Relaxed surfaces of HfN (P-6m2)

Miller indices refer to the conventional cell with roughly a = 3.1 Å, c = 2.9 Å. A slab's termination, or an adsorbate's site, needn't be the most stable one. Unless it was free, the lattice is the bulk crystal's, which may come from another functional.

A (10-10) slab (16 Hf and 16 N atoms), relaxed in r2SCAN with the first 16 atoms held:
32
Lattice="4.2409 0 0 0.4824 8.4681 0 0 0 23.8944" pbc="T T F"
N 3.243 1.06 10.167
N 1.243 3.177 10.167
N 3.484 5.294 10.167
N 1.484 7.411 10.167
Hf 1.126 1.064 11.06
Hf 3.367 3.181 11.06
Hf 1.367 5.298 11.06
Hf 3.609 7.415 11.06
N 2.123 0.003 12.835
N 0.123 2.12 12.835
N 2.364 4.237 12.835
N 0.365 6.354 12.835
Hf 0.007 0.007 13.727
Hf 2.248 2.124 13.727
Hf 0.248 4.241 13.727
Hf 2.489 6.358 13.727
N 1.123 1.062 7.829
N 3.365 3.179 7.829
N 1.365 5.296 7.829
N 3.606 7.413 7.829
Hf 3.244 1.062 8.142
Hf 1.244 3.179 8.142
Hf 3.485 5.296 8.142
Hf 1.485 7.413 8.142
Hf 2.122 0.001 16.397
Hf 0.122 2.118 16.397
Hf 2.363 4.235 16.397
Hf 0.363 6.352 16.397
N 0.001 0.001 16.637
N 2.242 2.118 16.636
N 0.242 4.235 16.637
N 2.483 6.352 16.636
